Relaxed surfaces of Ca5La2Ti8O24 (Pm)

Miller indices refer to the conventional cell with roughly a = 7.7 Å, b = 7.7 Å, c = 7.7 Å, beta = 89.6°. A slab's termination, or an adsorbate's site, needn't be the most stable one. Unless it was free, the lattice is the bulk crystal's, which may come from another functional.

A (100) slab (10 Ca, 4 La, 48 O and 16 Ti atoms), relaxed in r2SCAN with the first 29 atoms held:
78
Lattice="7.6742 0 0 0 7.7343 0 0 0 29.5736" pbc="T T F"
La 0 0.155 11.915
Ca 0 4.016 11.869
O 0 2.342 13.484
O 2.241 4.027 13.458
O 5.433 4.027 13.458
O 3.837 6.3 13.583
Ti 1.961 5.847 13.717
Ti 5.714 5.847 13.717
Ti 1.924 1.934 13.782
Ti 5.75 1.934 13.782
O 0 5.565 13.812
O 1.663 0.146 13.928
O 6.011 0.146 13.928
O 3.837 1.813 14.08
Ca 3.837 3.846 15.493
Ca 3.837 7.651 15.555
O 1.778 2.459 15.666
O 5.896 2.459 15.666
O 2.178 5.656 15.656
O 5.496 5.656 15.656
La 0 4.063 15.761
O 2.288 0.188 17.371
O 5.386 0.188 17.371
O 3.837 2.474 17.413
O 0 6.168 17.424
Ti 1.951 1.996 17.53
Ti 5.723 1.996 17.53
Ti 1.924 5.921 17.564
Ti 5.75 5.921 17.564
O 1.878 2.457 7.998
O 5.796 2.457 7.998
O 2.224 5.582 8.016
O 5.45 5.582 8.016
Ca 3.837 7.316 8.066
La 0 3.934 8.207
Ca 3.837 3.884 8.182
O 2.312 0.086 9.69
O 5.362 0.086 9.69
O 0 6.074 9.709
Ti 1.946 1.929 9.762
Ti 5.728 1.929 9.762
Ti 1.913 5.847 9.838
Ti 5.761 5.847 9.838
O 3.837 2.373 9.853
O 0 1.813 10.027
O 1.591 3.975 10.159
O 6.083 3.975 10.159
O 3.837 5.597 10.195
Ca 3.837 3.728 11.733
Ca 3.837 7.733 11.676
O 1.729 6.209 11.842
O 5.945 6.209 11.842
O 2.131 1.777 11.86
O 5.543 1.777 11.86
O 0 1.923 17.905
O 1.65 4.082 17.907
O 6.025 4.082 17.907
O 3.837 5.744 17.915
Ca 3.837 3.887 19.423
Ca 3.837 7.719 19.403
O 2.263 1.842 19.542
O 5.411 1.842 19.542
O 1.814 6.34 19.531
O 5.86 6.34 19.531
La 0 0.236 19.739
Ca 0 4.026 19.692
O 2.013 4.104 21.122
O 5.662 4.104 21.122
O 0 2.237 21.161
Ti 2.028 2.044 21.35
Ti 5.646 2.044 21.35
Ti 1.943 5.946 21.308
Ti 5.731 5.946 21.308
O 3.837 6.147 21.375
O 0 5.922 21.463
O 1.777 0.25 21.624
O 5.897 0.25 21.624
O 3.837 2.164 21.817

A (100) slab (10 Ca, 4 La, 48 O and 16 Ti atoms), relaxed in r2SCAN with the first 35 atoms held:
78
Lattice="7.6742 0 0 0 7.7343 0 0 0 29.3777" pbc="T T F"
O 3.837 6.233 11.706
Ti 1.961 5.78 11.84
Ti 5.714 5.78 11.84
Ti 1.924 1.867 11.905
Ti 5.75 1.867 11.905
O 0 5.498 11.935
O 1.663 0.079 12.051
O 6.011 0.079 12.051
O 3.837 1.746 12.203
Ca 3.837 3.78 13.616
Ca 3.837 7.584 13.678
O 1.778 2.393 13.789
O 5.896 2.393 13.789
O 2.178 5.589 13.779
O 5.496 5.589 13.779
La 0 3.997 13.884
O 2.288 0.121 15.493
O 5.386 0.121 15.493
O 3.837 2.407 15.536
O 0 6.101 15.547
Ti 1.951 1.929 15.653
Ti 5.723 1.929 15.653
Ti 1.924 5.854 15.687
Ti 5.75 5.854 15.687
O 0 1.844 15.942
O 1.633 4.005 15.962
O 6.042 4.005 15.962
O 3.837 5.664 16.008
Ca 3.837 3.758 17.484
Ca 3.837 7.71 17.475
O 2.177 1.79 17.625
O 5.497 1.79 17.625
O 1.741 6.227 17.619
O 5.934 6.227 17.619
Ca 0 4.016 17.665
O 1.977 0.107 7.786
O 5.697 0.107 7.786
O 3.837 2.196 7.753
O 0 5.963 7.872
Ti 1.992 1.897 8.1
Ti 5.683 1.897 8.1
Ti 1.891 5.821 8.094
O 3.837 5.826 8.122
Ti 5.783 5.821 8.094
O 0 1.971 8.328
O 1.843 3.973 8.256
O 5.831 3.973 8.256
Ca 3.837 3.792 9.7
Ca 3.837 7.631 9.75
Ca 0 3.919 9.846
La 0 0.132 9.948
O 2.253 1.698 9.898
O 5.422 1.698 9.898
O 1.782 6.184 9.883
O 5.892 6.184 9.883
O 0 2.226 11.456
O 2.226 3.967 11.484
O 5.449 3.967 11.484
La 0 0.161 17.812
O 2.264 4.002 19.227
O 5.41 4.002 19.227
O 3.837 6.303 19.323
O 0 2.393 19.372
O 0 5.51 19.616
Ti 1.967 5.828 19.599
Ti 5.707 5.828 19.599
Ti 1.933 1.961 19.709
Ti 5.741 1.961 19.709
O 1.655 0.139 19.783
O 6.019 0.139 19.783
O 3.837 1.753 19.901
Ca 3.837 3.873 21.159
Ca 3.837 7.502 21.21
La 0 3.97 21.421
O 2.237 5.635 21.406
O 5.437 5.635 21.406
O 1.825 2.56 21.472
O 5.849 2.56 21.472

A (001) slab (10 Ca, 4 La, 48 O and 16 Ti atoms), relaxed in r2SCAN with the first 33 atoms held:
78
Lattice="7.6742 0 0 0 7.6737 0 0 0 29.7743" pbc="T T F"
O 2.241 2.096 11.949
O 5.433 2.096 11.949
Ca 0 3.686 11.951
O 1.633 5.389 11.956
O 6.042 5.389 11.956
La 0 7.466 11.965
O 0 1.729 13.483
O 3.837 5.328 13.614
O 2.178 7.558 13.558
O 5.496 7.558 13.558
Ti 1.961 1.821 13.767
Ti 5.714 1.821 13.767
Ti 1.924 5.648 13.807
Ti 5.75 5.648 13.807
O 0 5.785 14.055
O 3.837 1.951 14.22
O 1.741 3.712 14.163
O 5.934 3.712 14.163
Ca 3.837 3.844 15.647
Ca 3.837 7.642 15.554
O 1.663 1.592 15.798
O 6.011 1.592 15.798
La 0 3.606 15.824
O 2.288 5.824 15.81
O 5.386 5.824 15.81
O 3.837 1.426 17.463
O 2.177 3.678 17.46
O 5.497 3.678 17.46
O 0 5.36 17.529
Ti 1.924 1.723 17.587
Ti 5.75 1.723 17.587
Ti 1.951 5.648 17.616
Ti 5.723 5.648 17.616
O 1.838 2.127 8.046
O 5.836 2.127 8.046
La 0 3.598 8.142
O 2.281 5.572 8.089
O 5.393 5.572 8.089
Ca 3.837 3.696 8.25
Ca 3.837 7.28 8.266
O 3.837 1.432 9.732
O 0 5.276 9.774
Ti 1.95 1.799 9.882
Ti 5.724 1.799 9.882
Ti 1.937 5.619 9.898
Ti 5.737 5.619 9.898
O 2.295 3.751 9.976
O 5.379 3.751 9.976
O 0 2.186 10.127
O 1.694 7.591 10.182
O 5.98 7.591 10.182
O 3.837 5.997 10.285
Ca 3.837 3.872 11.837
Ca 3.837 0.062 11.854
O 0 2.07 17.954
O 3.837 5.755 18.074
O 1.774 7.508 18.053
O 5.9 7.508 18.053
Ca 3.837 3.816 19.487
O 2.233 2.043 19.64
O 5.441 2.043 19.64
O 1.665 5.286 19.638
O 6.01 5.286 19.638
Ca 3.837 7.56 19.679
Ca 0 3.584 19.836
La 0 7.453 19.818
O 0 1.689 21.268
O 3.837 5.502 21.283
O 2.017 7.536 21.276
O 5.657 7.536 21.276
Ti 2.024 1.797 21.427
Ti 5.65 1.797 21.427
Ti 1.91 5.479 21.434
Ti 5.764 5.479 21.434
O 0 5.784 21.679
O 1.781 3.683 21.801
O 5.893 3.683 21.801
O 3.837 1.819 21.874

A (010) slab (10 Ca, 4 La, 48 O and 16 Ti atoms), relaxed in r2SCAN with the first 29 atoms held:
78
Lattice="7.6737 0 0 -0.0674 7.734 0 0 0 29.3559" pbc="T T F"
O -0.019 2.212 11.683
O 3.794 6.045 11.685
Ti 1.891 1.964 11.938
Ti 5.717 2.004 11.901
Ti 1.823 5.889 11.91
Ti 5.749 5.918 11.937
O 3.827 1.607 12.121
O -0.037 5.409 12.084
O 2.15 3.815 12.229
O 5.879 7.707 12.199
O 1.753 1.716 13.862
O 5.81 2.287 13.862
La 0.073 3.805 13.862
Ca 3.853 3.819 13.862
O 5.454 5.507 13.862
O 2.111 5.976 13.862
La 3.866 7.68 13.862
O 2.15 3.815 15.494
O 5.879 7.707 15.525
O 3.827 1.607 15.602
O -0.037 5.409 15.64
Ti 1.891 1.964 15.786
Ti 5.717 2.004 15.822
Ti 1.823 5.889 15.813
Ti 5.749 5.918 15.786
O -0.019 2.212 16.04
O 3.794 6.045 16.038
O 5.443 3.822 16.103
O 1.648 7.695 16.15
O 2.142 3.838 7.849
O 3.854 1.675 7.888
O -0.017 5.543 7.896
O 5.944 7.702 7.859
Ti 5.625 1.946 8.213
Ti 1.925 2.092 8.205
Ti 1.759 5.802 8.218
Ti 5.724 5.955 8.203
O 0.045 2.057 8.357
O 5.598 3.793 8.399
O 3.851 5.922 8.364
O 1.732 7.655 8.397
Ca 3.672 0.072 9.881
Ca 7.622 0.202 9.86
Ca 7.47 3.951 9.882
Ca 3.744 4.077 9.902
O 5.554 1.544 10.007
O 2.236 2.197 10.012
O 1.687 5.397 10.011
O 6.05 6.056 10.013
O 1.654 7.69 11.53
O 5.447 3.813 11.595
Ca 3.615 4.034 17.633
Ca 3.71 0.131 17.658
Ca 7.601 0.157 17.677
O 5.633 1.572 17.72
O 2.185 2.081 17.698
Ca 7.46 3.992 17.686
O 1.656 5.5 17.681
O 6.073 6.056 17.701
O 5.356 3.901 19.279
O 3.788 6.193 19.326
O -0.016 2.311 19.479
O 1.605 7.725 19.456
O 2.239 3.874 19.619
Ti 1.818 5.748 19.631
Ti 5.711 5.726 19.615
Ti 5.756 1.809 19.68
Ti 1.899 1.873 19.655
O 3.833 1.557 19.831
O 7.623 5.333 19.838
O 5.986 0.006 19.938
Ca 3.848 3.759 21.217
La 3.826 7.437 21.386
O 1.864 2.177 21.543
O 5.789 2.401 21.518
La 0.041 3.663 21.484
O 5.305 5.573 21.476
O 2.248 5.729 21.497

A (101) slab (10 Ca, 4 La, 48 O and 16 Ti atoms), relaxed in r2SCAN with the first 31 atoms held:
78
Lattice="7.6742 0 0 0 10.8476 0 0 0 26.2611" pbc="T T F"
Ca 3.837 8.206 11.544
Ca 3.837 2.788 11.581
O 0 10.61 11.571
Ti 1.961 0.029 11.704
Ti 5.714 0.029 11.704
Ti 1.951 5.457 11.674
Ti 5.723 5.457 11.674
O 0 5.193 11.819
O 3.837 0.443 11.929
La 0 2.747 11.874
O 3.837 5.878 11.93
La 0 8.17 11.887
O 2.178 9.37 12.939
O 5.496 9.37 12.939
O 2.177 3.964 12.97
O 5.497 3.964 12.97
O 1.663 1.316 13.291
O 6.011 1.316 13.291
O 1.633 6.706 13.361
O 6.042 6.706 13.361
Ca 3.837 0.004 14.278
Ca 3.837 5.455 14.262
Ti 1.924 2.684 14.453
Ti 5.75 2.684 14.453
O 0 3.183 14.531
Ti 1.924 8.207 14.475
Ti 5.75 8.207 14.475
O 3.837 2.387 14.577
Ca 0 5.509 14.573
O 3.837 7.846 14.567
O 0 8.481 14.551
O 2.053 6.44 8.015
O 5.621 6.44 8.015
O 1.867 0.995 8.116
O 5.807 0.995 8.116
O 3.837 2.861 8.728
Ca 3.837 5.233 8.81
O 3.837 8.355 8.84
O 0 8.478 8.816
Ca 3.837 10.729 8.838
Ti 1.891 7.84 8.928
Ti 5.783 7.84 8.928
Ti 1.882 2.506 8.996
Ti 5.792 2.506 8.996
O 0 2.854 9.047
Ca 0 10.764 9.101
O 2.118 9.861 10.194
O 5.556 9.861 10.194
O 2.21 4.334 10.279
O 5.464 4.334 10.279
O 1.875 1.716 10.664
O 5.799 1.716 10.664
O 1.838 7.152 10.664
O 5.836 7.152 10.664
O 2.201 4.502 15.576
O 5.473 4.502 15.576
O 2.266 9.868 15.616
O 5.409 9.868 15.616
O 1.818 1.851 16.201
O 5.856 1.851 16.201
O 1.778 7.244 16.183
O 5.897 7.244 16.183
Ca 3.837 8.272 17.047
Ti 2.013 0.002 17.102
Ti 5.661 0.002 17.102
Ca 3.837 2.821 17.053
Ti 2.025 5.397 17.123
Ti 5.649 5.397 17.123
O 0 5.483 17.15
La 0 8.421 17.295
O 0 0.196 17.371
O 3.837 0.553 17.448
La 0 2.855 17.357
O 3.837 5.976 17.446
O 2.01 3.946 18.169
O 5.664 3.946 18.169
O 2.005 9.39 18.159
O 5.669 9.39 18.159

A (10-1) slab (10 Ca, 4 La, 48 O and 16 Ti atoms), relaxed in r2SCAN with the first 31 atoms held:
78
Lattice="7.6742 0 0 0 10.9426 0 0 0 26.1381" pbc="T T F"
O 3.837 5.389 11.34
O 3.837 10.851 11.305
Ti 1.924 0.031 11.603
Ti 5.75 0.031 11.603
La 0 2.608 11.687
Ca 3.837 2.902 11.729
Ti 1.924 5.479 11.702
Ti 5.75 5.479 11.702
La 0 8.067 11.685
Ca 3.837 8.41 11.724
O 0 5.401 11.975
O 0 10.891 12.101
O 2.177 1.503 12.894
O 5.497 1.503 12.894
O 2.178 7.005 12.877
O 5.496 7.005 12.877
O 2.288 4.188 13.244
O 5.386 4.188 13.244
O 2.241 9.708 13.302
O 5.433 9.708 13.302
O 0 2.645 14.133
O 0 8.364 14.128
Ca 3.837 5.654 14.348
Ca 3.837 0.199 14.375
Ti 1.951 2.787 14.398
Ti 5.723 2.787 14.398
Ti 1.961 8.229 14.393
Ti 5.714 8.229 14.393
Ca 0 10.831 14.427
O 3.837 2.528 14.817
O 3.837 8 14.806
O 2.167 9.934 8.012
O 5.507 9.934 8.012
O 2.03 4.544 8.117
O 5.644 4.544 8.117
O 0 8.002 8.625
Ca 0 5.595 8.801
O 3.837 2.513 8.916
O 0 2.906 8.902
Ti 1.89 8.545 8.912
Ti 5.784 8.545 8.912
Ca 3.837 0.214 8.965
Ti 1.907 3.037 8.99
Ti 5.767 3.037 8.99
O 3.837 7.957 9.009
Ca 3.837 5.694 9.067
O 1.728 1.166 10.233
O 5.946 1.166 10.233
O 1.666 6.529 10.202
O 6.008 6.529 10.202
O 1.804 9.241 10.647
O 5.87 9.241 10.647
O 1.881 3.762 10.677
O 5.793 3.762 10.677
O 1.701 0.97 15.547
O 5.973 0.97 15.547
O 1.658 6.509 15.484
O 6.016 6.509 15.484
O 1.833 3.658 16.116
O 5.841 3.658 16.116
O 1.8 9.193 16.086
O 5.875 9.193 16.086
O 3.837 5.244 16.879
Ti 1.886 5.557 16.942
Ti 5.788 5.557 16.942
Ti 1.924 0.085 17.097
Ti 5.75 0.085 17.097
Ca 3.837 2.783 17.101
Ca 3.837 8.153 17.112
O 3.837 10.618 17.119
La 0 8.057 17.209
La 0 2.682 17.266
O 0 5.111 17.484
O 0 10.61 17.507
O 2.007 1.563 18.105
O 5.667 1.563 18.105
O 1.988 6.989 18.054
O 5.686 6.989 18.054
